Relaxed structures from a DFT study of the intrinsic stacking fault on (111) in a random zinc-blende Al0.5In0.5As alloy

They can include metastable forms and reference structures, such as a clean host or a free molecule. Learned potentials proposed many of the starting structures, and made any amorphous part.

The alloy (36 Al, 72 As and 36 In atoms), relaxed in r2SCAN:
144
Lattice="12.4904 -7.2114 0 0 14.4227 0 2.0817 1.2019 20.4214" pbc="T T T"
In 2.073 8.453 0.338
In 12.367 -2.366 0.445
Al 4.261 -2.328 0.37
Al 6.279 1.187 0.437
Al 10.329 1.206 0.443
Al 8.332 4.716 0.406
In 4.263 4.787 0.423
In 12.451 4.8 0.36
In 6.297 8.422 0.423
Al 8.273 -2.367 0.462
In 2.125 1.185 0.463
Al 10.384 8.405 0.451
As 4.308 12.125 2.85
As 8.278 -2.27 2.939
As 6.224 1.208 2.947
As 10.26 1.151 2.929
As 8.246 4.675 2.899
As 10.53 8.456 2.908
As 12.519 4.802 2.954
As 6.281 8.252 3.04
As 2.073 8.402 2.951
As 12.322 -2.413 3.081
As 2.116 1.37 3.08
As 4.294 4.73 3.055
Al 12.497 -4.772 3.801
Al 10.309 -1.161 3.833
Al 6.258 -1.131 3.808
Al 4.228 2.393 3.828
Al 8.267 2.359 3.813
In 2.089 5.946 3.824
Al 6.307 5.912 3.827
In 10.37 5.981 3.814
In 4.199 9.663 3.812
In 8.369 9.662 3.805
In 12.407 2.368 3.859
In 2.137 13.27 3.852
As 12.526 -4.829 6.26
As 6.209 -1.175 6.333
As 10.272 -1.08 6.336
As 4.279 2.294 6.294
As 8.304 2.39 6.344
As 6.418 5.953 6.303
As 2.121 6.027 6.428
As 4.158 9.767 6.436
As 8.369 9.788 6.425
As 12.331 2.461 6.487
As 10.423 5.886 6.452
As 2.045 13.07 6.481
In 12.425 -2.389 7.222
Al 8.277 -2.301 7.174
Al 6.276 1.18 7.16
Al 10.335 1.239 7.226
In 4.258 4.744 7.249
Al 8.375 4.747 7.192
In 6.276 8.431 7.223
Al 4.166 12.081 7.227
In 2.118 1.154 7.305
Al 12.463 4.78 7.318
In 10.43 8.396 7.262
In 2.036 8.486 7.304
As 8.31 -2.385 9.646
As 6.135 1.288 9.644
As 10.51 1.263 9.713
As 8.447 4.891 9.662
As 4.02 12.101 9.688
As 12.509 4.825 9.828
As 6.213 8.393 9.845
As 12.588 -2.515 9.857
As 4.076 4.716 9.885
As 1.964 8.341 9.923
As 10.56 8.361 9.884
As 2.081 1.195 9.974
In 6.19 -1.171 10.611
In 10.442 -1.209 10.626
In 8.319 2.431 10.581
Al 12.493 2.454 10.618
Al 2.07 5.969 10.616
Al 10.446 6.005 10.598
Al 12.521 -4.83 10.703
Al 4.155 2.374 10.66
In 6.262 5.929 10.709
In 8.373 9.603 10.684
In 4.098 9.674 10.7
Al 2.059 13.23 10.654
As 4.314 2.31 13.141
As 12.588 2.508 13.089
As 2.133 6.012 13.055
As 10.267 6.083 13.06
As 2.196 13.179 13.145
As 12.358 -4.761 13.159
As 6.144 -1.31 13.243
As 10.379 -1.323 13.249
As 8.245 2.413 13.208
As 6.342 5.914 13.339
As 8.285 9.589 13.331
As 4.18 9.768 13.33
Al 4.197 -0.017 14.003
In 12.513 0.025 14.003
In 2.115 3.56 13.95
In 10.406 3.651 14.021
In 12.48 7.165 13.971
Al 10.337 -3.646 14.07
In 8.263 -0.047 14.098
Al 6.268 3.553 14.09
Al 8.309 7.199 14.075
In 4.195 7.256 14.078
Al 6.271 10.808 14.106
Al 2.088 10.866 14.053
As 10.287 -3.586 16.539
As 4.298 0.073 16.475
As 1.967 10.809 16.548
As 12.579 0.096 16.627
As 6.368 3.517 16.574
As 2.082 3.636 16.557
As 10.393 3.718 16.646
As 8.208 7.102 16.561
As 12.481 7.055 16.6
As 6.372 10.744 16.574
As 8.25 -0.078 16.717
As 4.137 7.376 16.706
In 2.101 1.176 17.407
In 4.231 4.843 17.434
Al 8.327 4.779 17.431
Al 6.266 8.409 17.387
In 4.2 12.017 17.36
Al 8.314 -2.423 17.47
In 12.429 -2.384 17.465
Al 6.284 1.196 17.45
In 10.387 1.237 17.516
Al 12.459 4.757 17.466
In 10.364 8.353 17.464
Al 2.058 8.5 17.453
As 6.286 8.415 19.841
As 6.37 1.197 19.94
As 14.412 1.311 19.922
As 8.448 4.7 19.919
As 14.482 -5.922 20.02
As 8.357 -2.303 19.96
As 12.391 4.709 19.951
As 4.142 4.848 20.038
As 4.307 12.158 19.98
As 12.296 -2.473 20.094
As 10.398 1.189 20.146
As 10.524 8.289 20.1

The alloy (36 Al, 72 As and 36 In atoms), relaxed in r2SCAN:
144
Lattice="12.4904 -7.2114 0 0 14.4227 0 -2.0817 1.2019 20.4205" pbc="T T T"
In 2.073 8.44 0.349
In 12.381 -2.377 0.439
Al 4.25 -2.331 0.371
Al 6.26 1.193 0.438
Al 10.322 1.212 0.447
Al 8.326 4.726 0.394
In 4.259 4.78 0.421
In 12.448 4.811 0.383
In 6.291 8.414 0.417
Al 10.389 8.406 0.44
Al 8.261 -2.369 0.466
In 2.129 1.189 0.471
As 4.3 -2.3 2.85
As 10.544 -5.975 2.894
As 8.267 -2.278 2.944
As 6.195 1.223 2.949
As 10.251 1.156 2.932
As 8.233 4.69 2.881
As 6.279 8.236 3.032
As 2.085 8.382 2.963
As 0.024 12.032 2.982
As 2.124 1.375 3.089
As 4.289 4.722 3.052
As -0.141 4.775 3.072
In 8.377 -4.785 3.775
Al 10.331 -1.183 3.773
Al 6.244 -1.115 3.795
Al 0.008 2.42 3.823
Al 8.24 2.379 3.781
Al 6.291 5.9 3.84
In 10.342 5.988 3.826
In -0.073 9.577 3.834
In 4.212 9.659 3.81
In 2.145 -1.141 3.879
Al 4.214 2.408 3.891
In 2.098 5.93 3.863
As 10.427 -1.174 6.237
As 6.117 -1.082 6.306
As 0.098 2.286 6.292
As 8.175 2.468 6.288
As 6.286 5.874 6.331
As 8.382 -4.814 6.385
As 4.157 2.389 6.399
As 4.198 9.793 6.432
As 2.06 -1.19 6.527
As 10.354 5.869 6.465
As 2.235 5.954 6.479
As -0.018 9.737 6.452
Al 4.153 -2.311 7.226
In 8.283 -2.342 7.213
Al 2.107 1.201 7.198
Al 6.216 1.246 7.179
In 10.322 1.252 7.236
In 0.02 4.745 7.236
Al 4.251 4.752 7.2
In 6.258 8.368 7.237
Al -0.031 12.056 7.238
Al 8.295 4.759 7.265
In 2.109 8.455 7.282
In 10.458 8.352 7.352
As 4.176 -2.385 9.687
As 1.97 1.311 9.674
As 6.37 1.268 9.676
As 4.307 4.9 9.667
As -0.156 12.096 9.697
As 8.438 -2.503 9.847
As 8.341 4.81 9.789
As 10.276 1.121 9.869
As -0.115 4.723 9.878
As 6.394 8.345 9.867
As 2.053 8.417 9.892
As 10.415 8.394 10.007
In 2.026 -1.169 10.599
In 6.305 -1.19 10.634
Al 10.39 -1.23 10.627
In 4.181 2.435 10.568
Al 8.335 2.452 10.606
Al 6.298 6 10.605
Al -0.015 2.387 10.68
In 2.094 5.928 10.681
Al 10.373 6.003 10.658
In 4.232 9.602 10.711
Al 8.354 9.593 10.681
In -0.093 9.668 10.699
As 10.458 -1.187 13.062
As 8.429 2.509 13.081
As 10.515 5.962 13.148
As 6.113 6.083 13.065
As 8.189 9.668 13.142
As 0.148 2.316 13.154
As 4.092 2.413 13.198
As 1.979 13.113 13.236
As 6.223 -1.313 13.254
As 2.18 5.911 13.319
As 4.126 9.59 13.35
As 0.007 9.767 13.329
In 10.433 -3.645 13.946
In 8.351 0.035 14.017
In 6.248 3.65 14.023
In 8.319 7.175 13.973
Al 0.031 14.403 13.999
In 4.098 -0.045 14.094
Al 2.113 3.555 14.081
Al 10.413 3.653 14.061
Al 4.146 7.195 14.07
In 0.039 7.255 14.077
Al 2.101 10.809 14.102
Al 6.178 10.784 14.072
As 0.137 0.067 16.472
As 6.129 10.843 16.539
As 10.408 -3.574 16.553
As 8.417 0.101 16.638
As 2.214 3.513 16.564
As 10.296 3.596 16.555
As 6.237 3.717 16.649
As 4.047 7.1 16.555
As 8.324 7.059 16.601
As 2.207 10.744 16.573
As 4.089 -0.077 16.715
As -0.023 7.375 16.704
Al 2.121 1.195 17.445
In 0.074 4.839 17.418
Al 4.167 4.778 17.426
Al 2.105 8.407 17.382
In 10.436 8.39 17.405
In 0.036 12.015 17.37
In 8.269 -2.38 17.471
In 6.222 1.238 17.526
Al 10.389 1.289 17.462
Al 8.3 4.762 17.471
In 6.203 8.357 17.453
Al 4.149 12 17.468
As 2.117 8.408 19.835
As 2.198 1.193 19.935
As 10.243 1.307 19.931
As 4.282 4.701 19.912
As 10.324 -5.919 20.017
As 4.184 -2.307 19.959
As 8.227 4.716 19.957
As -0.017 4.841 20.02
As 0.132 12.15 19.994
As 8.13 -2.468 20.1
As 6.359 8.296 20.088
As 6.222 1.192 20.158

The alloy (36 Al, 72 As and 36 In atoms), relaxed in r2SCAN:
144
Lattice="12.4904 -7.2114 0 0 14.4227 0 0 -2.4038 20.4215" pbc="T T T"
In 2.083 8.452 0.327
In 12.372 -2.363 0.447
Al 4.267 -2.342 0.371
Al 6.272 1.179 0.435
Al 10.333 1.201 0.425
Al 8.32 4.717 0.413
In 4.255 4.786 0.437
In 12.452 4.787 0.378
In 6.293 8.433 0.406
Al 10.376 -6.006 0.451
Al 8.272 -2.373 0.46
In 2.124 1.188 0.47
As 10.516 -5.936 2.908
As 4.327 -2.326 2.852
As 8.278 -2.281 2.94
As 10.269 1.141 2.903
As 6.218 1.198 2.943
As 8.224 4.68 2.909
As 2.089 8.409 2.938
As 6.274 8.276 3.017
As 0.031 11.995 2.976
As 12.33 -2.402 3.083
As 2.119 1.381 3.089
As 4.281 4.743 3.073
In 2.16 -1.158 3.81
Al 10.304 -1.166 3.82
Al 6.265 -1.142 3.816
Al 8.276 2.339 3.775
Al 4.239 2.402 3.84
Al 0.002 2.451 3.805
Al 6.287 5.953 3.822
In 10.364 6 3.76
In 8.348 -4.759 3.851
In 12.413 2.334 3.861
In 2.079 5.972 3.858
In 4.199 9.649 3.87
As 6.222 -1.209 6.345
As 10.243 -1.129 6.318
As 8.347 2.273 6.28
As 0.024 2.417 6.265
As 4.326 2.351 6.311
As 6.297 6.167 6.289
As 2.198 -1.324 6.427
As 10.436 5.993 6.374
As 8.209 -4.688 6.489
As 12.437 2.244 6.49
As 2.081 6.139 6.472
As 4.134 9.643 6.521
Al 6.313 1.155 7.147
Al 4.217 -2.409 7.242
In 12.409 -2.352 7.232
Al 8.276 -2.327 7.213
In 2.143 1.17 7.235
In 4.226 4.83 7.218
In 8.314 4.753 7.227
Al 6.211 8.464 7.208
In 10.388 -5.976 7.264
Al 10.355 1.162 7.261
Al 2.059 8.454 7.262
In 0.024 11.946 7.353
As 6.376 1.299 9.625
As 4.072 -2.309 9.709
As 8.44 -2.323 9.703
As 6.239 8.395 9.674
As 1.923 8.491 9.714
As 10.411 1.212 9.787
As 4.142 4.798 9.839
As 10.532 -6.116 9.887
As 12.353 -2.484 9.868
As 1.985 1.129 9.877
As 8.469 4.739 9.857
As 0.001 12 10.012
In 8.369 -4.807 10.608
Al 12.486 -4.833 10.636
In 6.261 -1.147 10.59
Al 10.415 -1.146 10.61
Al 8.364 2.394 10.591
In 4.112 9.631 10.616
Al 2.072 -1.217 10.671
In 4.187 2.329 10.683
Al 12.447 2.4 10.662
In 2 6.05 10.679
In 6.303 5.973 10.715
Al 10.432 5.976 10.694
As 2.229 -1.287 13.149
As 10.512 -1.095 13.082
As 0.054 2.415 13.07
As 8.19 2.475 13.056
As 8.296 -4.924 13.236
As 6.173 -1.182 13.214
As 10.267 6.054 13.151
As 4.059 9.505 13.249
As 0.105 9.567 13.151
As 4.266 2.306 13.32
As 2.094 6.154 13.314
As 6.205 5.976 13.351
In 0.023 -0.045 13.95
In 10.426 -3.575 14.001
In 8.334 0.049 14.029
In 10.396 3.562 13.978
Al 2.109 10.802 14
In 6.181 -3.648 14.089
Al 4.19 -0.048 14.091
In 2.125 3.649 14.078
Al 6.231 3.585 14.076
Al 4.181 7.197 14.102
Al 8.256 7.177 14.068
Al 0.01 7.256 14.056
As 8.21 7.238 16.536
As 2.211 10.896 16.474
As 12.488 -7.179 16.559
As 10.497 -3.501 16.623
As 4.289 -0.086 16.576
As 12.378 -0.004 16.55
As 6.13 3.495 16.561
As 10.402 3.456 16.606
As 4.288 7.139 16.57
As 6.167 -3.676 16.709
As 8.316 0.117 16.654
As 2.061 3.773 16.703
Al 12.472 -2.315 17.447
In 2.15 1.239 17.431
Al 6.245 1.175 17.438
Al 4.188 4.803 17.383
In 2.12 8.417 17.358
In 0.019 11.998 17.424
In 10.349 -5.979 17.462
Al 4.199 -2.409 17.451
In 8.304 -2.368 17.516
Al 10.38 1.158 17.472
In 8.282 4.752 17.465
Al 6.232 8.4 17.455
As 4.208 4.801 19.835
As 6.278 -5.906 19.941
As 4.281 -2.418 19.944
As 12.338 -2.297 19.914
As 6.358 1.09 19.926
As 10.303 1.105 19.957
As 2.059 1.24 20.035
As 12.395 4.888 20.041
As 2.226 8.551 19.979
As 10.217 -6.072 20.089
As 8.314 -2.422 20.146
As 8.438 4.684 20.102

The alloy (36 Al, 72 As and 36 In atoms), relaxed in r2SCAN:
144
Lattice="12.4904 -7.2114 0 0 14.4227 0 -2.0817 1.2019 20.4221" pbc="T T T"
In 2.077 8.453 0.346
In 12.367 -2.369 0.428
Al 4.269 -2.333 0.37
Al 6.278 1.184 0.449
Al 8.329 4.713 0.392
In 4.257 4.772 0.421
In 6.288 8.411 0.418
Al 10.377 8.407 0.438
In -0.03 12.017 0.38
Al 8.268 -2.379 0.458
In 2.132 1.193 0.492
Al 10.336 1.211 0.45
As 4.329 -2.302 2.849
As 10.511 -5.958 2.892
As 8.277 -2.292 2.933
As 10.272 1.155 2.938
As 8.231 4.67 2.879
As 6.228 1.206 2.962
As 6.265 8.237 3.035
As 2.081 8.41 2.96
As 0.033 12.029 2.978
As 2.121 1.384 3.117
As 4.278 4.716 3.055
As -0.167 4.795 3.06
In 8.345 -4.78 3.808
Al 10.309 -1.176 3.796
In 2.166 -1.149 3.845
Al 6.28 -1.135 3.812
Al -0.017 2.442 3.789
Al 8.274 2.362 3.805
In 2.079 5.946 3.811
Al 6.29 5.897 3.812
In 10.342 5.991 3.774
In 4.209 9.666 3.828
Al 4.247 2.393 3.873
In -0.072 9.586 3.867
As -0.06 2.392 6.236
As 6.286 -1.182 6.333
As 10.259 -1.109 6.269
As 8.352 2.398 6.322
As 6.271 5.836 6.277
As 4.33 2.308 6.353
As 10.382 5.898 6.392
As 2.06 6.021 6.408
As 8.193 9.648 6.423
As 2.238 -1.239 6.473
As -0.002 9.785 6.489
As 4.171 9.763 6.456
Al 6.235 -3.529 7.208
Al 4.261 -0.028 7.188
Al 8.295 0.057 7.176
In 2.116 3.524 7.176
Al 6.317 3.549 7.2
Al 10.364 3.603 7.229
In 4.229 7.226 7.197
In -0.078 7.27 7.246
Al 2.106 10.853 7.25
In 0.016 14.389 7.236
In 10.358 -3.559 7.275
In 8.29 7.172 7.316
As 6.381 -3.664 9.675
As 4.194 -0.023 9.653
As 8.452 0.116 9.683
As 6.367 3.672 9.707
As 10.296 3.732 9.715
As 2.089 10.772 9.699
As 1.946 3.479 9.796
As 4.274 7.098 9.817
As 10.395 -3.6 9.935
As -0.097 7.157 9.866
As -0.157 14.492 9.87
As 8.326 7.229 9.964
Al 8.33 -4.805 10.644
In 6.336 -1.204 10.595
Al 10.369 -1.197 10.597
In 4.203 2.416 10.6
Al 8.363 2.462 10.558
Al 6.29 5.991 10.639
In 2.038 13.226 10.629
Al -0.053 2.389 10.699
In 2.079 5.935 10.696
Al 10.371 6.024 10.675
In 4.23 9.583 10.673
In -0.084 9.664 10.664
As 10.427 -1.178 13.048
As 8.446 2.506 13.051
As 6.109 6.075 13.101
As 8.172 9.664 13.121
As 6.228 -1.322 13.228
As 0.12 2.328 13.177
As 4.1 2.416 13.23
As 10.522 5.975 13.168
As 2.156 5.924 13.336
As 4.116 9.578 13.322
As 0.013 9.769 13.304
As 1.987 13.116 13.266
In 10.401 -3.631 13.952
Al 0.034 -0.01 14.016
In 8.336 0.043 14.019
In 6.269 3.638 14.035
Al 10.419 3.654 14.048
In 8.318 7.179 13.987
In 4.115 -0.047 14.101
Al 2.102 3.561 14.083
Al 4.134 7.191 14.078
In 0.008 7.263 14.075
Al 2.103 10.804 14.099
Al 6.167 10.777 14.052
As 0.137 0.076 16.488
As 10.298 3.599 16.545
As 6.119 10.839 16.522
As 10.397 -3.569 16.558
As 8.41 0.108 16.638
As 2.208 3.516 16.568
As 4.039 7.101 16.563
As 8.325 7.068 16.615
As 2.204 10.737 16.569
As 4.092 -0.078 16.722
As 6.243 3.718 16.659
As -0.033 7.377 16.703
In 10.436 -6.025 17.424
In 0.067 4.84 17.422
Al 4.165 4.776 17.428
Al 2.096 8.404 17.387
In 0.039 12.017 17.365
In 8.255 -2.378 17.458
Al 2.124 1.198 17.456
In 6.221 1.241 17.538
Al 10.385 1.295 17.458
Al 8.306 4.765 17.473
In 6.195 8.357 17.458
Al 4.147 11.995 17.462
As 2.115 8.402 19.84
As 10.252 1.313 19.926
As 4.283 4.691 19.915
As 10.326 -5.916 20.038
As 4.192 -2.315 19.951
As 2.206 1.196 19.95
As 8.237 4.713 19.958
As -0.024 4.84 20.026
As 0.147 12.156 19.987
As 8.128 -2.473 20.083
As 6.355 8.287 20.092
As 6.238 1.186 20.167

The alloy (36 Al, 72 As and 36 In atoms), relaxed in r2SCAN:
144
Lattice="12.4904 -7.2114 0 0 14.4227 0 0 -2.4038 20.4224" pbc="T T T"
In 2.078 8.456 0.342
In 12.364 -2.372 0.431
Al 4.27 -2.33 0.367
Al 6.278 1.187 0.45
Al 10.336 1.213 0.44
Al 8.326 4.714 0.398
In 4.249 4.775 0.42
In 12.457 4.805 0.362
In 6.284 8.418 0.433
Al 10.373 -6.016 0.456
Al 8.266 -2.374 0.455
In 2.125 1.191 0.486
As 4.333 -2.308 2.846
As 10.508 -5.97 2.916
As 8.275 -2.289 2.931
As 10.277 1.155 2.924
As 8.235 4.669 2.887
As 6.232 1.206 2.964
As 2.081 8.397 2.957
As 0.039 12.018 2.956
As 12.318 -2.433 3.064
As 2.116 1.371 3.109
As 4.268 4.706 3.052
As 6.256 8.239 3.051
In 8.34 -4.774 3.816
Al 12.477 -4.786 3.81
In 2.164 -1.161 3.831
Al 10.31 -1.172 3.782
Al 6.277 -1.132 3.814
Al 8.285 2.358 3.806
In 2.068 5.935 3.814
Al 6.278 5.888 3.805
In 10.36 5.969 3.786
In 4.191 9.668 3.841
Al 4.237 2.381 3.862
In 12.424 2.372 3.856
As 10.26 -1.087 6.249
As 12.447 -4.839 6.263
As 6.273 -1.171 6.336
As 4.311 2.29 6.339
As 8.368 2.392 6.325
As 6.249 5.817 6.265
As 8.185 -4.756 6.433
As 10.412 5.868 6.407
As 2.042 6.018 6.412
As 2.229 -1.252 6.453
As 0.001 9.792 6.475
As 4.138 9.774 6.474
Al 6.207 -3.516 7.204
In 10.373 -3.533 7.232
Al 4.231 -0.038 7.191
Al 8.293 0.051 7.179
In 12.406 0.078 7.246
In 2.128 3.529 7.208
Al 6.307 3.512 7.159
In 4.215 7.227 7.18
In 8.293 7.156 7.221
In 0.033 -0.055 7.288
Al 10.381 3.577 7.281
Al 2.074 10.87 7.297
As 6.35 3.495 9.642
As 6.261 -3.603 9.667
As 4.042 -0.092 9.658
As 8.443 0.073 9.691
As 2.007 3.539 9.839
As 10.404 3.619 9.801
As 8.455 7.144 9.83
As 4.199 7.174 9.794
As 1.927 10.887 9.774
As 12.475 -7.211 9.945
As 10.552 -3.475 9.868
As 12.386 0.127 9.872
In 8.393 -4.789 10.641
Al 2.058 -1.21 10.629
In 6.263 -1.154 10.582
Al 10.425 -1.115 10.634
Al 0 2.397 10.637
Al 8.36 2.409 10.555
Al 10.43 5.971 10.649
In 4.109 9.647 10.641
In 4.194 2.334 10.652
Al 12.445 2.46 10.656
In 6.309 5.917 10.705
In 2.025 6.033 10.693
As 8.192 2.492 13.036
As 2.228 -1.275 13.123
As 10.509 -1.085 13.108
As 0.039 2.424 13.081
As 10.274 6.044 13.125
As 6.177 -1.181 13.213
As 0.114 9.61 13.154
As 8.298 -4.927 13.267
As 4.258 2.317 13.3
As 6.197 5.949 13.345
As 2.094 6.154 13.33
As 4.061 9.517 13.275
In 0.019 -0.043 13.94
In 10.42 -3.567 14.032
In 8.328 0.067 14.027
In 10.393 3.567 13.99
Al 8.256 7.157 14.05
Al 0.013 7.28 14.047
Al 2.117 10.826 14.011
In 6.185 -3.641 14.11
Al 4.188 -0.039 14.068
In 2.116 3.648 14.089
Al 6.228 3.573 14.08
Al 4.184 7.195 14.101
As 12.484 -7.182 16.549
As 12.384 0.002 16.545
As 8.206 7.227 16.523
As 2.215 10.902 16.485
As 10.498 -3.503 16.649
As 4.287 -0.087 16.558
As 6.124 3.487 16.564
As 10.397 3.458 16.615
As 4.292 7.135 16.57
As 6.17 -3.678 16.729
As 8.316 0.12 16.652
As 2.059 3.767 16.713
In 2.147 1.229 17.423
Al 6.242 1.169 17.436
Al 4.186 4.8 17.389
In 2.126 8.418 17.36
In 0.019 12.002 17.422
In 10.342 -5.992 17.46
Al 4.202 -2.401 17.456
In 8.305 -2.36 17.529
Al 12.474 -2.308 17.455
Al 10.384 1.157 17.469
In 8.274 4.751 17.469
Al 6.234 8.391 17.46
As 4.2 4.801 19.843
As 12.335 -2.292 19.924
As 6.36 1.089 19.921
As 6.274 -5.918 19.95
As 4.285 -2.404 19.951
As 10.312 1.109 19.952
As 2.053 1.234 20.025
As 12.397 4.904 20.036
As 2.23 8.554 19.982
As 10.207 -6.082 20.088
As 8.431 4.685 20.105
As 8.317 -2.415 20.16

The alloy (36 Al, 72 As and 36 In atoms), relaxed in r2SCAN:
144
Lattice="12.4904 -7.2114 0 0 14.4227 0 2.0817 1.2019 20.4234" pbc="T T T"
In 2.075 8.449 0.344
In 12.364 -2.373 0.429
Al 4.265 -2.337 0.367
Al 6.277 1.187 0.448
Al 10.332 1.212 0.447
Al 8.325 4.714 0.401
In 4.25 4.773 0.415
In 12.457 4.803 0.371
In 6.281 8.412 0.423
Al 8.266 -2.374 0.46
In 2.125 1.189 0.472
Al 10.376 8.407 0.45
As 4.327 12.109 2.844
As 8.277 -2.28 2.937
As 10.274 1.162 2.934
As 8.233 4.677 2.892
As 10.515 8.462 2.91
As 6.231 1.211 2.963
As 4.273 4.709 3.047
As 12.535 4.811 2.966
As 6.253 8.238 3.04
As 2.084 8.39 2.959
As 12.323 -2.429 3.063
As 2.12 1.371 3.091
Al 12.492 -4.782 3.802
Al 10.319 -1.167 3.791
Al 6.264 -1.131 3.806
Al 8.278 2.368 3.816
In 2.076 5.927 3.822
Al 6.275 5.895 3.813
In 10.362 5.981 3.781
In 8.337 9.648 3.795
In 4.192 9.662 3.842
In 2.171 13.27 3.837
Al 4.231 2.383 3.852
In 12.43 2.371 3.856
As 12.474 -4.838 6.254
As 6.242 -1.174 6.324
As 10.273 -1.089 6.262
As 4.288 2.292 6.326
As 8.351 2.402 6.338
As 6.232 5.826 6.277
As 10.411 5.885 6.4
As 2.051 5.999 6.42
As 8.169 9.657 6.407
As 12.503 2.574 6.474
As 4.138 9.764 6.475
As 2.237 13.185 6.462
Al 8.269 0.035 7.13
In 10.369 -3.566 7.179
Al 4.225 -0.013 7.225
Al 6.266 3.517 7.157
Al 10.392 3.589 7.248
In 4.202 7.229 7.228
In 8.285 7.159 7.224
Al 6.205 10.904 7.192
In 12.43 0.073 7.267
In 2.13 3.524 7.274
In 12.527 7.166 7.29
Al 2.087 10.882 7.287
As 8.34 -0.021 9.608
As 6.111 3.509 9.634
As 4.028 0.072 9.717
As 10.507 3.669 9.746
As 6.26 10.802 9.654
As 10.558 -3.672 9.796
As 8.413 7.103 9.835
As 1.981 10.948 9.759
As 12.606 0.11 9.896
As 2.073 3.585 9.934
As 4.096 7.166 9.856
As 12.501 7.231 9.948
In 6.19 -1.179 10.604
Al 4.146 2.38 10.616
In 8.32 2.419 10.569
Al 12.522 2.489 10.614
Al 2.083 5.996 10.615
Al 10.449 6 10.63
Al 2.076 13.26 10.645
Al 12.517 -4.827 10.691
In 10.451 -1.2 10.65
In 6.24 5.914 10.704
In 8.369 9.589 10.682
In 4.111 9.674 10.663
As 4.31 2.322 13.115
As 12.613 2.528 13.093
As 2.125 6.024 13.064
As 10.282 6.09 13.095
As 2.215 13.206 13.147
As 12.351 -4.758 13.157
As 6.149 -1.304 13.244
As 8.255 2.417 13.204
As 10.375 -1.317 13.273
As 6.326 5.909 13.34
As 8.272 9.577 13.331
As 4.186 9.768 13.305
In 2.11 3.565 13.946
Al 4.211 0.002 14.003
In 12.511 0.042 14.012
In 10.418 3.651 14.03
In 12.496 7.175 13.992
Al 2.11 10.886 14.048
Al 10.328 -3.65 14.066
In 8.26 -0.036 14.11
Al 6.268 3.55 14.08
Al 8.302 7.19 14.078
In 4.188 7.263 14.082
Al 6.268 10.81 14.101
As 10.286 -3.589 16.534
As 4.304 0.083 16.478
As 1.979 10.818 16.545
As 12.581 0.104 16.635
As 6.372 3.514 16.567
As 2.082 3.638 16.553
As 8.206 7.101 16.563
As 12.49 7.063 16.617
As 6.371 10.745 16.57
As 8.253 -0.074 16.729
As 10.402 3.719 16.655
As 4.137 7.382 16.707
In 2.11 1.184 17.42
In 4.234 4.843 17.42
Al 8.328 4.777 17.43
Al 6.266 8.41 17.386
In 4.206 12.025 17.364
Al 8.314 -2.425 17.466
In 12.427 -2.382 17.457
Al 6.287 1.2 17.461
In 10.39 1.24 17.531
Al 12.469 4.762 17.471
In 10.362 8.353 17.468
Al 2.062 8.509 17.457
As 6.276 8.403 19.838
As 14.411 1.311 19.926
As 8.443 4.693 19.918
As 14.48 -5.919 20.033
As 8.354 -2.314 19.955
As 6.368 1.195 19.952
As 12.393 4.713 19.957
As 4.134 4.84 20.021
As 4.307 12.154 19.985
As 12.288 -2.475 20.085
As 10.514 8.288 20.105
As 10.398 1.188 20.162
